Relaxed surfaces of ZrHf3NC3 (Pm-3m)

Miller indices refer to the conventional cell with roughly a = 4.6 Å. A slab's termination, or an adsorbate's site, needn't be the most stable one. Unless it was free, the lattice is the bulk crystal's, which may come from another functional.

A (100) slab (9 C, 9 Hf, 3 N and 3 Zr atoms), relaxed in r2SCAN with the first 8 atoms held:
24
Lattice="4.6301 0 0 0 4.6301 0 0 0 26.5754" pbc="T T F"
Zr 0 0 12.13
C 2.315 0 12.13
C 0 2.315 12.13
Hf 2.315 2.315 12.13
C 0 0 14.445
Hf 2.315 0 14.445
Hf 0 2.315 14.445
N 2.315 2.315 14.445
C 2.315 0 7.533
C 0 2.315 7.533
Zr 0 0 7.558
Hf 2.315 2.315 7.617
C 0 0 9.78
Hf 2.315 0 9.841
Hf 0 2.315 9.841
N 2.315 2.315 9.796
Zr 0 0 16.728
Hf 2.315 2.315 16.724
C 2.315 0 16.797
C 0 2.315 16.797
Hf 2.315 0 18.973
Hf 0 2.315 18.973
N 2.315 2.315 18.999
C 0 0 19.154

A (110) slab (12 C, 12 Hf, 4 N and 4 Zr atoms), relaxed in r2SCAN:
32
Lattice="4.6301 0 0 0 6.548 0 0 0 28.096" pbc="T T F"
C 0 5.015 7.638
Hf 2.315 4.98 7.75
C 2.315 3.355 9.116
Zr 0 3.349 9.159
N 2.315 6.454 9.218
Hf 0 6.443 9.252
C 0 1.642 10.684
Hf 2.315 1.603 10.671
C 0 4.881 10.774
Hf 2.315 4.871 10.885
C 2.315 0.005 12.408
Hf 0 3.261 12.425
N 2.315 3.25 12.419
Zr 0 6.544 12.438
C 0 1.628 14.041
Hf 2.315 1.651 13.996
C 0 4.902 14.055
Hf 2.315 4.925 14.1
Zr 0 3.27 15.658
C 2.315 3.279 15.688
Hf 0 6.535 15.671
N 2.315 6.524 15.677
Hf 2.315 1.597 17.211
C 0 1.607 17.322
C 0 4.916 17.412
Hf 2.315 4.877 17.425
Hf 0 3.169 18.844
Zr 0 0.075 18.937
N 2.315 3.18 18.878
C 2.315 0.081 18.98
Hf 2.315 1.706 20.346
C 0 1.741 20.458

A (310) slab (21 C, 21 Hf, 7 N and 7 Zr atoms), relaxed in r2SCAN with the first 20 atoms held:
56
Lattice="4.6301 0 0 0 14.6418 0 0 0 25.2493" pbc="T T F"
Zr 0 1.464 11.16
C 2.315 1.464 11.16
Hf 0 8.785 11.16
N 2.315 8.785 11.16
C 0 6.589 11.893
Hf 2.315 6.589 11.893
C 0 13.91 11.893
Hf 2.315 13.91 11.893
Hf 0 4.393 12.625
N 2.315 4.393 12.625
Zr 0 11.713 12.625
C 2.315 11.713 12.625
C 0 2.196 13.357
Hf 2.315 2.196 13.357
C 0 9.517 13.357
Hf 2.315 9.517 13.357
Hf 0 0 14.089
N 2.315 0 14.089
Zr 0 7.321 14.089
C 2.315 7.321 14.089
C 0 12.338 7.551
Hf 2.315 12.273 7.635
N 2.315 2.754 8.331
Zr 0 10.226 8.312
C 2.315 10.261 8.261
Hf 0 2.766 8.351
C 0 0.791 8.946
C 0 8.059 8.982
Hf 2.315 0.794 9.091
Hf 2.315 8.091 9.098
Hf 0 13.182 9.598
N 2.315 13.152 9.618
C 2.315 5.931 9.71
Zr 0 5.957 9.759
C 0 3.672 10.298
Hf 2.315 3.732 10.328
C 0 10.961 10.419
Hf 2.315 10.985 10.483
Hf 2.315 5.115 14.746
C 0 5.134 14.818
Hf 2.315 12.345 14.944
C 0 12.41 14.958
Hf 0 10.151 15.449
N 2.315 10.163 15.482
Zr 0 2.911 15.673
C 2.315 2.959 15.697
Hf 2.315 0.664 16.143
C 0 0.649 16.233
Hf 2.315 8.05 16.163
C 0 8.116 16.35
Hf 0 5.907 16.87
N 2.315 5.904 16.919
Zr 0 13.313 16.978
C 2.315 13.319 16.961
Hf 2.315 3.959 17.641
C 0 3.948 17.777
